Relaxed structures from a DFT study of Cl at the asymmetric 104° grain boundary (2 -3 5)/(-1 0 -1) in MnP-type NiSi

They can include metastable forms and reference structures, such as a clean host or a free molecule. Learned potentials proposed many of the starting structures, and made any amorphous part.

The guest in the perfect crystal (ClNi72Si72), relaxed in r2SCAN:
145
Lattice="12.5625 0 0 3.4663 12.0748 0 0.1865 -5.8063 11.2966" pbc="T T T"
Si 13.461 11.345 0.296
Si 12.662 1.276 0.366
Si 2.756 3.297 0.37
Si 5.454 5.31 0.39
Si 8.126 7.31 0.375
Si 10.792 9.302 0.361
Si 5.435 -0.268 0.954
Si 8.129 1.734 0.989
Si 10.797 3.735 0.981
Si 13.484 5.719 1.017
Si 3.62 7.761 1.009
Si 6.275 9.788 0.984
Ni 7.714 -0.539 1.06
Ni 10.415 1.48 1.134
Ni 8.555 9.53 1.14
Ni 1.476 -0.472 1.184
Ni 4.077 1.529 1.201
Ni 6.777 3.54 1.221
Ni 13.077 3.472 1.154
Ni 3.208 5.496 1.179
Ni 9.449 5.541 1.212
Ni 5.894 7.525 1.169
Ni 12.085 7.504 1.196
Ni 14.862 9.6 1.184
Ni 9.947 -0.686 2.509
Ni 6.314 1.324 2.517
Si 13.15 8.999 2.501
Ni 3.751 -0.757 2.553
Ni 12.64 1.262 2.644
Ni 2.733 3.302 2.635
Ni 9.07 3.274 2.557
Ni 11.734 5.23 2.566
Ni 5.448 5.329 2.646
Ni 14.457 7.229 2.585
Ni 8.12 7.327 2.639
Ni 4.577 9.28 2.57
Ni 10.806 9.349 2.641
Si 12.336 -0.976 2.693
Si 2.381 1.034 2.786
Si 4.998 3.099 2.787
Si 7.721 5.069 2.789
Si 10.397 7.047 2.785
Si 7.554 -0.345 3.244
Si 10.364 1.506 3.4
Si 13.065 3.478 3.42
Si 3.209 5.494 3.447
Si 5.882 7.525 3.437
Si 8.558 9.541 3.394
Si 2.698 -2.019 4.117
Si 5.22 0.038 4.133
Si 7.824 2.108 4.097
Si 10.582 3.982 4.129
Si 13.247 5.989 4.126
Si 3.38 8.026 4.146
Si 9.002 -1.859 4.298
Si 13.347 0.495 4.759
Si 3.356 2.488 4.765
Si 6.054 4.496 4.777
Si 8.723 6.493 4.762
Ni 0.632 -1.86 4.901
Ni 6.612 -1.741 4.94
Ni 3.029 0.218 4.929
Ni 9.022 0.334 4.894
Ni 5.624 2.247 4.927
Ni 8.339 4.242 4.921
Ni 10.994 6.144 4.932
Ni 13.54 8.135 4.876
Si 11.238 8.325 4.852
Cl 11.142 -1.315 5.015
Ni 11.904 2.243 4.976
Ni 14.57 4.272 4.99
Ni 4.713 6.293 4.995
Ni 7.408 8.309 4.989
Ni 4.311 4.011 6.345
Ni 7.002 6.022 6.341
Ni 2.652 -1.987 6.418
Ni 5.24 0.028 6.403
Ni 1.664 1.991 6.367
Ni 7.881 2.041 6.396
Ni 10.566 4.03 6.401
Ni 13.226 6.011 6.409
Ni 9.636 8.001 6.393
Ni 3.383 8.08 6.399
Ni 8.741 -2.097 6.475
Ni 11.713 0.104 6.519
Si 10.168 1.773 6.528
Si 2.956 5.819 6.546
Si 4.898 -2.235 6.577
Si 7.501 -0.211 6.629
Si 12.846 3.762 6.564
Si 5.665 7.834 6.554
Si 13.001 -1.784 7.238
Si 3.01 0.23 7.202
Si 5.64 2.249 7.189
Si 8.324 4.244 7.18
Si 11.003 6.225 7.21
Si 13.676 8.248 7.15
Si 10.375 -1.244 7.906
Si 3.168 2.775 7.921
Si 5.833 4.787 7.89
Si 8.496 6.763 7.919
Si 7.675 -3.344 7.973
Si 13.153 0.766 8.004
Si 8.513 1.222 8.547
Si 11.188 3.211 8.522
Si 13.875 5.228 8.526
Si 3.978 7.265 8.511
Si 3.201 -2.815 8.553
Si 5.841 -0.8 8.552
Ni 5.465 -3.068 8.717
Ni 11.714 -3.012 8.718
Ni 8.121 -1.053 8.718
Ni 10.782 0.959 8.692
Ni 7.157 3.018 8.738
Ni 13.484 2.973 8.704
Ni 3.597 4.993 8.67
Ni 9.823 5.003 8.75
Ni 6.257 6.998 8.677
Ni 12.53 7.023 8.75
Ni 1.898 -1.003 8.81
Ni 4.501 1.013 8.764
Ni 1.445 -3.289 10.098
Ni 4.141 -1.276 10.135
Ni 6.791 0.732 10.118
Ni 9.463 2.739 10.103
Ni 12.129 4.729 10.092
Ni 14.824 6.776 10.083
Ni 7.696 -3.252 10.192
Ni 10.369 -1.251 10.161
Ni 13.063 0.771 10.22
Ni 3.167 2.794 10.182
Ni 5.836 4.801 10.152
Ni 8.477 6.816 10.155
Si 9.99 -3.507 10.304
Si 12.654 -1.496 10.316
Si 5.45 2.537 10.327
Si 8.107 4.539 10.311
Si 10.769 6.552 10.276
Si 2.793 0.53 10.364
Si 2.779 -5.038 10.926
Si 10.774 0.959 10.931
Si 3.61 5.032 10.918
Si 5.45 -3.042 10.973
Si 8.122 -1.033 10.966
Si 13.477 2.984 10.961
